Relaxed structures from a DFT study of an N dangling bond (backed by two Si) near the interface of Si2N2O on Si(001)

They can include metastable forms and reference structures, such as a clean host or a free molecule. Learned potentials proposed many of the starting structures, and made any amorphous part.

A reaction's end (H9N50O25Si161, charge +1), relaxed in r2SCAN:
245
Lattice="11.5491 0 0 0 11.5491 0 -0.0578 0.2343 28.0609" pbc="T T T"
O 7.352 7.43 0.119
N 11.328 0.235 0.167
N 3.502 3.336 0.352
Si 9.507 3.894 0.733
Si 6.536 11.487 0.668
Si 1.385 0.337 0.893
Si 5.1 3.696 0.92
Si 5.869 7.619 0.876
Si 1.338 7.775 0.925
Si 9.702 0.097 0.982
Si 10.45 7.796 1.009
Si 2.076 4.019 1.144
Si 1.886 9.813 2.043
Si 5.817 1.809 2.102
Si 9.615 5.852 2.094
Si 5.949 9.646 2.088
Si 5.569 5.7 2.192
Si 9.528 2.051 2.258
Si 9.744 9.676 2.253
Si 1.674 2.083 2.415
Si 1.908 5.977 2.366
Si 3.888 9.752 3.377
Si 3.809 1.915 3.483
Si 7.633 5.811 3.45
Si 7.622 1.987 3.591
Si 11.467 5.772 3.608
Si 7.772 9.614 3.567
Si 0.081 9.745 3.619
Si 11.362 2.038 3.746
Si 3.811 5.928 3.694
Si 3.825 0.043 4.882
Si 3.827 3.878 4.869
Si 7.662 3.933 4.899
Si 7.675 7.702 4.913
Si 11.528 7.764 4.921
Si 3.862 7.895 4.917
Si 7.689 11.578 4.909
Si 11.506 0.072 5.015
Si 11.47 3.942 5.053
Si 1.922 0.068 6.293
Si 5.751 0.059 6.256
Si 1.924 3.891 6.272
Si 5.736 3.936 6.251
Si 9.534 3.934 6.338
Si 9.597 7.748 6.298
Si 1.92 7.784 6.274
Si 5.764 7.801 6.301
Si 9.57 11.592 6.333
Si 5.755 2.007 7.608
Si 1.937 5.825 7.612
Si 5.731 5.84 7.638
Si 1.918 1.993 7.651
Si 9.574 1.993 7.665
Si 9.582 5.839 7.69
Si 1.896 9.697 7.656
Si 5.759 9.723 7.664
Si 9.572 9.675 7.685
Si 3.843 2.021 8.993
Si 7.651 2.005 9.013
Si 11.525 1.999 8.994
Si 0.008 5.8 8.98
Si 3.82 5.816 9.014
Si 7.646 5.833 9.028
Si 3.827 9.714 9.021
Si 11.526 9.691 9.019
Si 7.654 9.72 9.055
Si 0.003 7.721 10.319
Si 3.824 7.753 10.332
Si -0.02 0.093 10.362
Si 3.835 0.125 10.366
Si 7.657 0.118 10.407
Si -0.007 3.898 10.395
Si 3.816 3.903 10.416
Si 7.659 3.901 10.412
Si 7.641 7.764 10.358
Si 9.612 7.728 11.633
Si 9.612 0.106 11.725
Si 1.912 0.164 11.721
Si 5.719 7.724 11.709
Si 1.916 7.759 11.692
Si 5.726 0.128 11.772
Si 1.893 3.899 11.813
Si 5.733 3.881 11.791
Si 9.611 3.893 11.76
Si 9.625 9.655 12.943
Si 1.906 9.742 12.951
Si 5.696 9.676 12.985
Si 5.748 5.815 13.115
Si 1.922 5.872 13.112
Si 9.575 5.86 13.055
Si 9.657 1.982 13.175
Si 1.89 1.997 13.259
Si 5.722 2.011 13.254
Si 7.669 9.542 14.202
Si 3.773 9.7 14.337
Si 0 9.825 14.275
Si 11.493 5.991 14.385
Si 7.735 1.94 14.527
Si 3.852 5.804 14.508
Si 7.679 5.778 14.468
Si 3.79 1.99 14.705
Si 11.517 2.04 14.687
Si 7.665 11.367 15.59
Si 3.781 7.806 15.719
Si 7.601 7.75 15.732
Si -0.019 7.997 15.662
Si 0.003 4.189 15.843
Si 7.826 3.89 15.901
Si 3.798 11.447 15.905
Si 11.439 11.494 15.934
Si 3.809 4.007 16.084
Si 9.561 8.22 16.905
Si 5.848 10.697 16.887
Si 1.857 7.871 17.074
Si 5.654 8.183 17.061
Si 5.901 3.683 17.22
Si 1.827 11.112 17.247
Si 9.371 11.116 17.163
Si 9.743 4.414 17.319
Si 1.801 4.648 17.318
O 9.297 1.009 17.997
N 1.694 6.307 18.026
N 1.905 9.452 17.976
N 9.109 9.587 18.058
N 6.09 2.205 18.26
H 10.086 3.348 18.285
O 5.328 7.286 18.446
O 1.49 3.52 18.495
Si 9.771 6.577 18.455
N 1.931 0.669 18.597
N 6.315 4.705 18.627
Si 6.162 0.507 18.709
N 8.263 7.147 19.097
Si 1.729 2.214 19.41
Si 5.511 5.988 19.422
Si 8.858 1.465 19.475
Si 6.647 3.273 19.501
Si 8.303 8.844 19.473
N 11.024 7.044 19.64
N 4.86 11.229 19.597
Si 3.316 0.354 19.698
Si 1.119 6.556 19.672
Si 1.655 9.461 19.675
N 7.504 0.486 19.869
H 7.939 6.667 19.931
O 6.818 9.393 19.92
N 3.374 2.062 19.958
N 8.248 3.023 19.964
N 4.116 5.149 19.999
O 0.079 9.659 20.034
N 2.11 7.916 20.336
O 10.126 1.176 20.447
N 2.521 10.637 20.598
Si 4.123 3.421 20.654
Si 10.851 8.396 20.713
Si 5.513 10.028 20.722
O 5.715 3.129 20.844
N 1.343 5.322 20.788
N 0.815 2.493 20.94
O 6.269 6.479 20.854
N 9.229 8.771 20.951
Si 3.003 5.48 21.24
N 4.724 8.614 21.434
Si 7.502 0.342 21.58
Si 10.853 2.075 21.587
Si 8.44 3.266 21.674
O 10.049 3.503 21.793
Si 1.349 3.907 21.78
Si 3.07 8.137 21.799
N 3.066 3.885 21.876
N 6.035 11.136 21.984
H 7.691 4.433 22.12
Si 5.907 7.493 22.09
O -0.013 8.188 22.181
Si 2.419 10.785 22.268
N 8.719 10.981 22.336
N 8.04 1.775 22.487
N 3.063 6.59 22.52
Si 8.693 9.3 22.479
O 3.612 11.734 22.714
N 7.136 8.543 22.752
O 1.075 11.415 22.855
N 2.593 9.266 22.985
Si 5.131 0.33 23.205
N 10.758 1.428 23.213
H 6.603 9.22 23.301
Si 9.143 0.725 23.402
N 5.183 2.038 23.377
H 6.061 2.537 23.359
N 0.822 4.267 23.443
N 5.371 6.434 23.494
Si 11.11 8.072 23.736
O 7.971 6.081 23.801
Si 0.818 1.089 23.887
N 10.545 6.494 23.939
N 9.741 9.117 23.913
N 2.215 2.121 23.952
Si 3.752 5.975 23.999
Si 3.887 2.605 24.293
N 3.511 4.315 24.441
Si 11.333 5.096 24.434
Si 6.559 5.908 24.51
Si 2.194 9.365 24.635
Si 1.903 3.666 24.662
Si 9.221 5.912 24.783
N 0.883 8.219 24.844
N 5.39 11.347 24.807
N 8.523 11.563 24.898
N 9.874 4.338 25.003
H 1.794 10.697 24.98
H 5.031 10.454 25.125
O 6.597 4.505 25.255
Si 9.244 10.054 25.264
N 3.2 6.78 25.428
O 0.582 0.734 25.454
H 5.866 7.869 25.475
O 6.511 7.191 25.722
O 3.483 9.28 25.717
N 0.645 5.549 25.898
Si 1.494 6.989 25.885
N 4.131 2.08 25.965
Si 5.416 0.972 26.061
N 6.865 1.954 26.126
O 8.136 9.206 26.147
O 8.868 6.604 26.22
N 9.795 1.734 26.312
N 1.637 3.253 26.328
O 10.449 10.495 26.264
Si 8.26 0.976 26.365
Si 9.764 3.426 26.447
Si 10.993 0.489 26.544
Si 6.886 3.605 26.624
Si 7.854 7.745 26.699
Si 3.51 7.949 26.673
Si 2.943 2.437 27.142
Si 0.798 4.42 27.265
N 8.375 3.869 27.375
N 1.968 7.694 27.402
O 5.448 11.652 27.446
O 5.776 4.24 27.567
O 4.772 7.996 27.648
N 10.789 3.975 27.693
H 9.95 8.156 27.654
O 2.404 1.017 27.78
N 8.14 0.285 27.995

A reaction's end (H9N50O25Si161, charge +1), relaxed in r2SCAN:
245
Lattice="11.5491 0 0 0 11.5491 0 -0.0578 0.2343 28.0609" pbc="T T T"
O 7.363 7.484 0.122
N 11.324 0.224 0.171
N 3.495 3.329 0.361
Si 9.485 3.916 0.704
Si 6.539 11.476 0.66
Si 1.38 0.326 0.886
Si 5.095 3.698 0.909
Si 5.889 7.638 0.851
Si 1.364 7.751 0.902
Si 9.702 0.093 0.98
Si 10.475 7.807 0.996
Si 2.07 4.021 1.131
Si 1.897 9.796 2.041
Si 5.81 1.807 2.106
Si 9.617 5.869 2.082
Si 5.958 9.643 2.105
Si 9.525 2.067 2.246
Si 5.582 5.713 2.18
Si 9.759 9.671 2.26
Si 1.674 2.084 2.413
Si 1.918 5.972 2.372
Si 7.638 5.812 3.441
Si 3.896 9.756 3.376
Si 3.807 1.91 3.483
Si 7.624 1.985 3.584
Si 11.467 5.773 3.599
Si 7.783 9.619 3.568
Si 0.096 9.745 3.618
Si 11.359 2.037 3.738
Si 3.827 5.922 3.687
Si 3.83 0.041 4.89
Si 3.83 3.876 4.874
Si 7.665 3.936 4.897
Si 7.682 7.7 4.912
Si 11.532 7.761 4.922
Si 3.864 7.892 4.916
Si 7.697 11.579 4.914
Si 11.513 0.073 5.017
Si 11.475 3.945 5.052
Si 1.927 0.071 6.298
Si 5.757 0.06 6.258
Si 1.927 3.89 6.274
Si 5.742 3.93 6.251
Si 9.537 3.93 6.335
Si 9.601 7.749 6.296
Si 1.923 7.782 6.272
Si 5.768 7.801 6.296
Si 9.577 11.595 6.335
Si 5.759 2.005 7.616
Si 1.936 5.826 7.615
Si 5.734 5.84 7.637
Si 1.921 1.992 7.657
Si 9.579 1.992 7.669
Si 9.586 5.839 7.688
Si 1.9 9.695 7.656
Si 5.763 9.72 7.664
Si 9.576 9.674 7.685
Si 3.848 2.02 8.998
Si 7.656 2.004 9.017
Si 11.528 2 8.997
Si 0.007 5.796 8.981
Si 3.824 5.814 9.014
Si 7.648 5.828 9.026
Si 3.83 9.714 9.018
Si 11.528 9.69 9.018
Si 7.658 9.719 9.053
Si 0.003 7.722 10.317
Si 3.826 7.754 10.33
Si -0.018 0.091 10.361
Si 3.836 0.12 10.366
Si 7.66 0.114 10.408
Si -0.007 3.898 10.396
Si 3.816 3.902 10.417
Si 7.66 3.901 10.414
Si 7.646 7.763 10.355
Si 9.614 7.724 11.636
Si 9.615 0.104 11.728
Si 1.912 0.165 11.72
Si 5.723 7.72 11.709
Si 1.915 7.757 11.689
Si 5.728 0.126 11.775
Si 1.892 3.898 11.812
Si 5.733 3.879 11.794
Si 9.613 3.891 11.762
Si 1.904 9.741 12.944
Si 9.624 9.653 12.945
Si 5.698 9.673 12.986
Si 5.748 5.813 13.116
Si 1.921 5.87 13.109
Si 9.573 5.856 13.057
Si 9.654 1.982 13.175
Si 1.888 1.997 13.257
Si 5.718 2.007 13.254
Si 7.673 9.536 14.213
Si 3.767 9.697 14.337
Si 0.003 9.827 14.28
Si 11.494 5.991 14.389
Si 7.733 1.938 14.529
Si 3.847 5.801 14.509
Si 7.679 5.77 14.473
Si 3.784 1.988 14.709
Si 11.517 2.044 14.692
Si 7.652 11.368 15.591
Si 7.595 7.741 15.738
Si 3.773 7.803 15.715
Si -0.029 7.996 15.663
Si -0.005 4.192 15.849
Si 7.819 3.885 15.907
Si 3.796 11.442 15.904
Si 11.434 11.499 15.933
Si 3.802 4.003 16.084
Si 9.556 8.22 16.913
Si 5.841 10.69 16.9
Si 1.85 7.867 17.088
Si 5.643 8.173 17.067
Si 5.89 3.666 17.231
Si 9.363 11.121 17.174
Si 9.735 4.42 17.329
Si 1.794 4.65 17.336
Si 1.82 11.107 17.264
O 9.286 1.011 17.997
N 1.683 6.31 18.028
N 1.899 9.446 17.973
N 9.099 9.59 18.044
N 6.087 2.192 18.256
H 10.088 3.347 18.281
O 5.309 7.261 18.425
O 1.488 3.506 18.486
Si 9.768 6.583 18.478
N 1.928 0.664 18.598
N 6.303 4.694 18.616
Si 6.155 0.497 18.732
N 8.254 7.158 19.088
Si 1.723 2.208 19.423
Si 5.491 5.973 19.427
Si 8.851 1.461 19.488
Si 6.644 3.266 19.503
Si 8.294 8.852 19.486
N 11.018 7.048 19.647
N 4.854 11.209 19.594
Si 3.316 0.344 19.713
Si 1.114 6.561 19.696
Si 1.653 9.455 19.688
N 7.502 0.477 19.87
H 7.893 6.677 19.908
O 6.807 9.392 19.906
N 3.37 2.054 19.957
N 8.244 3.02 19.963
N 4.097 5.132 19.992
O 0.072 9.656 20.012
N 2.104 7.914 20.342
O 10.126 1.166 20.44
N 2.515 10.63 20.599
Si 4.115 3.41 20.669
Si 10.842 8.411 20.725
O 5.71 3.121 20.835
N 1.337 5.312 20.784
O 6.264 6.462 20.825
Si 5.509 10.004 20.752
N 0.803 2.488 20.934
N 9.226 8.802 20.94
Si 2.997 5.474 21.25
N 4.727 8.58 21.424
Si 7.489 0.333 21.592
Si 10.841 2.065 21.594
Si 8.428 3.267 21.687
O 10.041 3.495 21.784
Si 1.337 3.899 21.786
Si 3.079 8.137 21.818
N 3.054 3.878 21.88
N 6.016 11.144 21.975
H 7.688 4.442 22.125
Si 5.915 7.443 22.112
O -0.026 8.204 22.186
Si 2.417 10.789 22.276
N 8.703 10.973 22.343
N 8.033 1.769 22.486
N 3.053 6.586 22.521
Si 8.663 9.286 22.49
O 3.602 0.217 22.675
N 7.165 8.466 22.72
O 1.066 11.446 22.817
N 2.59 9.273 22.993
Si 5.12 0.36 23.194
N 10.741 1.424 23.219
N 5.14 2.079 23.343
Si 9.128 0.71 23.411
N 0.795 4.254 23.426
H 6.027 2.555 23.45
N 5.388 6.363 23.467
H 6.66 8.83 23.604
Si 11.089 8.077 23.748
Si 0.806 1.091 23.887
O 7.943 6.06 23.886
N 10.526 6.498 23.93
N 9.724 9.123 23.919
N 2.188 2.134 23.966
Si 3.778 5.987 23.997
Si 3.86 2.622 24.296
Si 11.31 5.099 24.406
N 3.477 4.331 24.459
Si 6.521 5.929 24.621
H 5.748 9.032 24.607
Si 2.168 9.382 24.649
Si 1.875 3.691 24.678
Si 9.212 5.949 24.834
N 5.404 11.396 24.776
N 0.864 8.221 24.85
H 5.552 10.365 24.923
H 1.721 10.714 24.899
N 8.514 11.558 24.913
N 9.872 4.353 25.015
O 6.543 4.407 25.194
Si 9.192 10.02 25.288
N 3.216 6.829 25.398
O 0.554 0.726 25.453
N 0.693 5.519 25.849
O 3.349 9.364 25.815
Si 1.516 6.987 25.864
O 6.444 6.979 25.865
N 4.125 2.072 25.965
Si 5.404 0.95 26.061
O 8.084 9.168 26.133
N 6.853 1.936 26.172
N 9.782 1.737 26.34
N 1.622 3.228 26.345
O 8.949 6.691 26.258
O 10.402 10.488 26.291
Si 8.249 0.972 26.368
Si 9.755 3.434 26.44
Si 10.967 0.474 26.538
Si 6.866 3.606 26.589
Si 7.699 7.679 26.614
Si 3.542 7.982 26.647
Si 2.938 2.425 27.135
Si 0.792 4.422 27.248
N 8.361 3.888 27.359
N 1.986 7.64 27.403
O 5.443 11.635 27.457
O 5.777 4.231 27.573
H 10.017 8.194 27.649
N 10.781 3.992 27.693
O 4.709 8.051 27.734
O 2.413 1.008 27.799
N 8.141 0.274 28.016

A reaction's end (H9N50O25Si161, charge +1), relaxed in r2SCAN:
245
Lattice="11.5491 0 0 0 11.5491 0 -0.0578 0.2343 28.0609" pbc="T T T"
O 7.36 7.48 0.096
N 11.335 0.225 0.173
N 3.506 3.33 0.366
Si 9.501 3.934 0.71
Si 6.555 11.489 0.665
Si 5.898 7.636 0.841
Si 1.389 0.328 0.884
Si 5.1 3.702 0.922
Si 1.363 7.748 0.898
Si 9.714 0.102 0.979
Si 10.475 7.814 0.996
Si 2.079 4.027 1.129
Si 1.905 9.796 2.039
Si 5.82 1.813 2.119
Si 9.625 5.879 2.092
Si 5.968 9.645 2.099
Si 9.54 2.078 2.248
Si 5.592 5.72 2.188
Si 9.768 9.679 2.262
Si 1.685 2.09 2.413
Si 1.924 5.975 2.375
Si 7.646 5.818 3.447
Si 3.906 9.758 3.372
Si 3.815 1.913 3.488
Si 7.639 1.99 3.588
Si 11.476 5.779 3.604
Si 7.791 9.625 3.566
Si 0.106 9.749 3.618
Si 11.372 2.04 3.74
Si 3.834 5.929 3.69
Si 3.84 0.042 4.892
Si 3.839 3.882 4.878
Si 7.676 3.942 4.902
Si 7.691 7.707 4.915
Si -0.007 7.767 4.926
Si 3.872 7.898 4.919
Si 7.708 11.583 4.916
Si 11.525 0.076 5.02
Si 11.486 3.949 5.057
Si 1.939 0.072 6.301
Si 5.768 0.063 6.26
Si 1.938 3.893 6.28
Si 5.753 3.933 6.255
Si 9.548 3.932 6.338
Si 1.933 7.788 6.276
Si 5.777 7.806 6.298
Si 9.61 7.754 6.298
Si 9.588 11.596 6.336
Si 5.769 2.008 7.619
Si 1.946 5.832 7.62
Si 5.745 5.845 7.639
Si 1.932 1.994 7.661
Si 9.589 1.994 7.672
Si 9.596 5.844 7.69
Si 1.91 9.699 7.662
Si 5.773 9.724 7.667
Si 9.586 9.678 7.687
Si -0.011 2.002 8.998
Si 3.86 2.022 9.002
Si 7.667 2.006 9.021
Si 0.016 5.8 8.983
Si 3.836 5.817 9.017
Si 7.659 5.83 9.028
Si -0.011 9.693 9.02
Si 3.843 9.717 9.022
Si 7.67 9.721 9.056
Si 0.012 7.726 10.32
Si 3.838 7.758 10.335
Si -0.009 0.093 10.363
Si 3.847 0.121 10.371
Si 7.671 0.115 10.412
Si 0.002 3.9 10.396
Si 3.826 3.904 10.419
Si 7.671 3.904 10.416
Si 7.658 7.766 10.359
Si 9.625 7.723 11.641
Si 9.627 0.105 11.732
Si 1.922 0.168 11.721
Si 5.737 7.72 11.713
Si 1.925 7.759 11.69
Si 5.741 0.127 11.78
Si 1.901 3.901 11.811
Si 5.744 3.881 11.794
Si 9.624 3.893 11.764
Si 1.912 9.744 12.942
Si 9.635 9.653 12.948
Si 5.709 9.674 12.993
Si 5.76 5.813 13.118
Si 1.93 5.872 13.108
Si 9.583 5.856 13.061
Si 9.664 1.985 13.177
Si 1.896 2.001 13.255
Si 5.726 2.008 13.254
Si 7.689 9.532 14.223
Si 3.773 9.696 14.337
Si 0.017 9.828 14.285
Si 11.507 5.993 14.393
Si 7.743 1.943 14.531
Si 3.855 5.8 14.507
Si 7.69 5.766 14.476
Si 3.791 1.992 14.707
Si -0.021 2.051 14.696
Si 7.653 11.375 15.587
Si 7.599 7.734 15.744
Si 3.781 7.801 15.709
Si -0.024 7.996 15.668
Si 7.826 3.885 15.914
Si 0.002 4.198 15.857
Si 3.809 11.445 15.898
Si 11.448 11.506 15.929
Si 3.808 4.003 16.081
Si 9.562 8.221 16.916
Si 5.847 10.687 16.904
Si 1.866 7.865 17.094
Si 5.645 8.169 17.07
Si 5.892 3.656 17.232
Si 9.376 11.129 17.171
Si 9.743 4.433 17.342
Si 1.804 4.652 17.348
Si 1.835 11.105 17.272
O 9.291 1.016 17.99
N 1.69 6.313 18.031
N 1.931 9.445 17.969
N 9.106 9.598 18.018
N 6.093 2.186 18.252
H 10.106 3.354 18.283
O 5.299 7.245 18.407
O 1.5 3.495 18.481
Si 9.771 6.596 18.507
N 1.943 0.656 18.602
N 6.299 4.689 18.604
Si 6.167 0.492 18.741
N 8.26 7.179 19.1
Si 1.734 2.201 19.429
Si 5.481 5.962 19.424
Si 8.858 1.464 19.487
Si 6.65 3.267 19.5
Si 8.308 8.876 19.493
N 11.032 7.076 19.647
N 4.87 11.204 19.59
Si 3.338 0.342 19.72
Si 1.12 6.571 19.707
Si 1.695 9.456 19.693
O 6.807 9.415 19.845
N 7.514 0.48 19.869
H 7.862 6.708 19.913
N 3.38 2.05 19.96
N 8.252 3.026 19.952
N 4.078 5.116 19.968
O 0.118 9.681 19.991
N 2.124 7.912 20.341
O 10.139 1.168 20.429
N 2.548 10.631 20.613
Si 4.119 3.412 20.665
Si 10.86 8.463 20.717
O 5.714 3.124 20.831
N 1.336 5.31 20.78
O 6.242 6.429 20.806
Si 5.534 9.981 20.759
N 0.812 2.485 20.931
N 9.269 8.902 20.903
Si 3 5.472 21.245
N 4.74 8.569 21.408
Si 7.5 0.33 21.595
Si 10.848 2.064 21.59
Si 8.438 3.274 21.679
O 10.052 3.497 21.772
Si 1.341 3.898 21.783
Si 3.109 8.129 21.821
N 3.058 3.876 21.878
N 6.017 11.152 21.967
H 7.698 4.451 22.109
Si 5.986 7.46 22.111
O -0.018 8.229 22.18
Si 2.438 10.779 22.293
N 8.695 10.97 22.36
N 8.044 1.777 22.476
N 3.047 6.578 22.52
Si 8.61 9.259 22.488
N 7.214 8.41 22.628
O 3.614 0.19 22.747
O 1.079 11.441 22.812
N 2.602 9.258 23.001
Si 5.147 0.351 23.208
N 10.749 1.424 23.212
Si 9.132 0.71 23.403
N 5.149 2.071 23.353
H 6.027 2.569 23.428
N 0.796 4.247 23.421
N 5.391 6.319 23.436
Si 11.083 8.094 23.738
Si 0.81 1.085 23.88
O 7.953 6.032 23.872
N 10.537 6.504 23.916
N 9.727 9.132 23.922
N 2.189 2.131 23.97
Si 3.793 5.976 23.983
H 5.696 8.885 24.121
Si 3.86 2.622 24.289
Si 11.313 5.103 24.393
H 5.026 8.889 24.449
N 3.474 4.327 24.46
Si 6.525 5.945 24.596
Si 1.874 3.69 24.677
Si 2.163 9.376 24.652
Si 9.218 5.963 24.818
N 5.466 11.423 24.804
N 0.86 8.223 24.852
H 1.729 10.714 24.895
N 8.53 11.587 24.92
N 9.88 4.366 25.021
H 5.611 10.454 25.039
O 6.545 4.44 25.223
Si 9.185 10.031 25.275
O 0.552 0.717 25.448
N 3.223 6.832 25.388
N 0.707 5.511 25.834
Si 1.518 6.983 25.848
O 6.438 7.036 25.812
O 3.334 9.362 25.839
N 4.132 2.083 25.966
Si 5.428 0.994 26.075
O 8.05 9.208 26.124
N 6.873 1.97 26.194
O 8.948 6.724 26.233
N 1.626 3.223 26.35
O 10.385 10.494 26.306
Si 8.265 0.994 26.37
N 9.798 1.757 26.363
Si 9.768 3.454 26.446
Si 10.968 0.474 26.535
Si 6.882 3.64 26.604
Si 7.693 7.705 26.582
Si 3.531 7.967 26.656
Si 2.946 2.428 27.135
Si 0.805 4.428 27.242
N 8.378 3.916 27.372
N 1.979 7.617 27.403
O 5.455 11.665 27.466
O 5.796 4.252 27.6
H 10.012 8.193 27.65
N 10.796 4.014 27.702
O 4.702 8.044 27.739
O 2.427 1.01 27.805
N 8.152 0.289 28.024
